Relaxed structures: Cu10Sn3 with Pb on 3 of 6 Sn sites

The cell and atoms relaxed within their starting symmetry. The learned potential PET-MAD chose the sites of any additives.

The crystal (Cu20Pb3Sn3), relaxed in r2SCAN:
{"group": "P-6", "cell": {"a": 7.325, "c": 8.027}, "sites": [["Cu", "1d", "1/3", "2/3", 0.5], ["Cu", "1e", "2/3", "1/3", 0], ["Cu", "2g", 0, 0, 0.2811], ["Cu", "2h", "1/3", "2/3", 0.1869], ["Cu", "2i", "2/3", "1/3", 0.3269], ["Cu", "6l", 0.0264, 0.3587, 0.3382], ["Cu", "6l", 0.3629, 0.3301, 0.1738], ["Pb", "3j", 0.029, 0.3131, 0], ["Sn", "3k", 0.3192, 0.2967, 0.5]]}
